Relaxed structures: P63mc CdSe(0001)A on R-3c Ga2O3(0001)

4 cells of CdSe(0001)A on 3 of Ga2O3(0001), with [1-210] along [10-10]; the film is strained by −0.2% and −0.2% in the plane and +0.3% along its normal. The learned potential PET-MAD placed the film on the substrate, for up to three pairs of terminations. DFT then relaxed up to 6 Å on each side of the interface, with the rest of the substrate held and the rest of the film rigid, and the same atoms of each slab alone.

The interface (28 Cd, 48 Ga, 72 O and 28 Se atoms), relaxed in r2SCAN+rVV10:
176
Lattice="0 8.6351 0 -7.4782 -4.3175 0 0 0 56" pbc="T T F"
Ga -2.493 -1.439 6.84
Ga -4.986 2.878 6.84
Ga 0 2.878 6.84
O -5.712 -1.377 6.973
O -3.431 0.06 6.974
O -5.817 1.317 6.975
O -0.831 1.317 6.975
O -3.219 2.94 6.973
O -5.924 4.377 6.974
O -0.939 4.377 6.974
O -3.324 5.635 6.975
O -0.726 7.258 6.973
Ga -4.987 -2.879 7.863
Ga -2.494 1.438 7.863
Ga -0.001 5.756 7.863
Ga -4.986 0 8.217
Ga -0.001 0 8.217
Ga -2.493 4.318 8.217
O -6.526 -2.884 9.214
O -4.22 -1.541 9.213
O -6.703 0.106 9.213
O -1.718 0.107 9.213
O -4.033 1.434 9.214
O -6.713 2.776 9.213
O -1.727 2.776 9.213
O -4.21 4.424 9.213
O -1.54 5.751 9.214
Ga -2.494 -1.439 10.07
Ga -4.986 2.879 10.07
Ga -0.001 2.879 10.07
Ga -4.986 -2.878 10.633
Ga -2.493 1.44 10.633
Ga 0 5.757 10.633
O -5.966 -1.439 11.464
O -3.249 -0.129 11.464
O -5.742 1.568 11.464
O -0.756 1.568 11.464
O -3.473 2.878 11.464
O -5.742 4.188 11.464
O -0.756 4.188 11.464
O -3.249 5.886 11.464
O -0.98 7.196 11.464
Ga -4.986 0 12.288
Ga 0 0 12.288
Ga -2.493 4.318 12.288
Ga -2.493 -1.439 12.877
Ga -4.986 2.878 12.877
Ga 0 2.878 12.877
O -6.722 -3.008 13.701
O -4.229 -1.31 13.701
O -6.498 0 13.701
O -1.513 0 13.701
O -4.229 1.31 13.701
O -6.722 3.008 13.701
O -1.736 3.008 13.701
O -4.005 4.318 13.701
O -1.736 5.628 13.701
Ga -4.986 -2.878 14.525
Ga -2.493 1.439 14.525
Ga 0 5.757 14.525
Ga -4.986 0 15.113
Ga 0 0 15.113
Ga -2.493 4.318 15.113
O -5.742 -1.568 15.938
O -3.249 0.129 15.938
O -5.966 1.439 15.938
O -0.98 1.439 15.938
O -3.249 2.749 15.938
O -5.742 4.447 15.938
O -0.756 4.447 15.938
O -3.473 5.757 15.938
O -0.756 7.067 15.938
Ga -2.493 -1.439 16.762
Ga -4.986 2.878 16.762
Ga 0 2.878 16.762
Ga -4.986 -2.878 17.35
Ga -2.493 1.439 17.35
Ga 0 5.757 17.35
O -6.722 -2.752 18.168
O -4.006 -1.431 18.167
O -6.721 -0.127 18.167
O -1.729 -0.134 18.166
O -4.236 1.556 18.167
O -6.509 2.89 18.169
O -1.516 2.879 18.168
O -4.218 4.191 18.168
O -1.746 5.882 18.167
Ga -4.995 -0.006 19.001
Ga -0.002 0.011 19.004
Ga -2.486 4.312 19
Ga -2.495 -1.439 19.541
Ga -4.99 2.878 19.538
Ga -0.002 2.879 19.583
O -5.735 -1.328 20.394
O -3.428 -0.005 20.446
O -5.757 1.345 20.417
O -0.782 1.309 20.392
O -3.28 2.984 20.412
O -5.932 4.309 20.423
O -0.971 4.338 20.389
O -3.272 5.673 20.447
O -0.79 7.287 20.452
Ga -5.002 -2.869 21.42
Ga -2.487 1.447 21.411
Ga -0.005 5.742 21.418
Ga -5 -0.005 21.766
Ga -0.006 0.012 21.77
Ga -2.49 4.315 21.761
O -6.545 -2.923 22.603
Ga -2.498 -1.439 22.641
O -6.665 0.116 22.6
O -1.764 2.809 22.584
O -4.274 -1.492 22.692
O -1.66 0.127 22.689
O -4.052 1.369 22.669
O -6.763 2.821 22.668
Ga -4.989 2.878 22.654
O -4.152 4.442 22.667
O -1.564 5.685 22.691
Ga -0.01 2.88 23.001
Se -0.104 2.898 25.401
Cd -5.254 -1.429 26.727
Cd -1.296 0.875 26.713
Cd -1.291 4.929 26.713
Se -2.614 -1.416 27.371
Cd -5.128 2.885 27.734
Se -6.373 -3.564 27.946
Se -2.607 2.904 27.924
Se -6.376 0.705 27.959
Cd -2.642 -1.408 30.23
Cd -2.624 2.91 30.537
Cd -6.393 -3.551 30.553
Cd -6.393 0.736 30.563
Se -5.138 -1.41 31.355
Se -1.399 0.749 31.355
Se -5.138 2.908 31.355
Se -1.399 5.066 31.355
Cd -5.139 -1.411 34.006
Cd -1.4 0.748 34.006
Cd -5.139 2.907 34.006
Cd -1.4 5.066 34.006
Se -6.386 -3.569 34.89
Se -2.647 -1.411 34.89
Se -6.386 0.748 34.89
Se -2.647 2.907 34.89
Cd -6.384 -3.569 37.541
Cd -2.645 -1.411 37.541
Cd -6.384 0.748 37.541
Cd -2.645 2.907 37.541
Se -5.138 -1.41 38.423
Se -1.399 0.749 38.423
Se -5.138 2.908 38.423
Se -1.399 5.066 38.423
Cd -5.139 -1.411 41.074
Cd -1.4 0.748 41.074
Cd -5.139 2.907 41.074
Cd -1.4 5.066 41.074
Se -6.386 -3.569 41.958
Se -2.647 -1.411 41.958
Se -6.386 0.748 41.958
Se -2.647 2.907 41.958
Cd -6.385 -3.571 44.605
Cd -2.648 -1.412 44.612
Cd -6.386 0.75 44.606
Cd -2.651 2.906 44.606
Se -5.142 2.907 45.435
Se -5.141 -1.411 45.505
Se -1.403 0.747 45.504
Se -1.403 5.064 45.507
Cd -5.64 -1.413 48.099
Cd -1.156 1.183 48.098
Cd -5.144 2.912 48.092
Cd -1.155 4.636 48.103
Se -6.359 -3.624 49.188
Se -6.353 0.805 49.183
Se -2.717 2.909 49.184

The strained slab of P63mc CdSe(0001)A alone (28 Cd and 28 Se atoms), relaxed in r2SCAN+rVV10:
56
Lattice="0 8.6351 0 -7.4782 -4.3175 0 0 0 38.4" pbc="T T F"
Se -0.184 2.913 7.164
Cd -5.426 -1.405 8.735
Cd -1.301 0.976 8.731
Cd -1.302 4.849 8.735
Se -2.675 -1.401 9.363
Cd -5.172 2.91 9.857
Se -6.427 -3.54 9.993
Se -6.431 0.728 9.999
Se -2.652 2.914 9.991
Cd -2.67 -1.401 12.194
Cd -6.424 -3.537 12.609
Cd -6.424 0.733 12.614
Cd -2.643 2.915 12.607
Se -5.165 -1.404 13.394
Se -1.426 0.755 13.394
Se -5.165 2.914 13.394
Se -1.426 5.072 13.394
Cd -5.166 -1.405 16.045
Cd -1.427 0.754 16.045
Cd -5.166 2.913 16.045
Cd -1.427 5.072 16.045
Se -6.412 -3.563 16.929
Se -2.673 -1.404 16.929
Se -6.412 0.754 16.929
Se -2.673 2.913 16.929
Cd -6.41 -3.563 19.58
Cd -2.671 -1.404 19.58
Cd -6.41 0.754 19.58
Cd -2.671 2.913 19.58
Se -5.165 -1.404 20.462
Se -1.426 0.755 20.462
Se -5.165 2.914 20.462
Se -1.426 5.072 20.462
Cd -5.166 -1.405 23.112
Cd -1.427 0.754 23.112
Cd -5.166 2.913 23.112
Cd -1.427 5.072 23.112
Se -6.412 -3.563 23.997
Se -2.673 -1.404 23.997
Se -6.412 0.754 23.997
Se -2.673 2.913 23.997
Cd -6.412 -3.564 26.644
Cd -6.412 0.756 26.645
Cd -2.678 2.912 26.645
Cd -2.675 -1.406 26.65
Se -5.168 -1.405 27.544
Se -1.429 0.753 27.543
Se -5.169 2.913 27.474
Se -1.429 5.07 27.545
Cd -5.667 -1.407 30.138
Cd -1.182 1.189 30.136
Cd -5.171 2.918 30.131
Cd -1.181 4.642 30.142
Se -6.386 -3.618 31.227
Se -6.379 0.811 31.222
Se -2.744 2.915 31.223
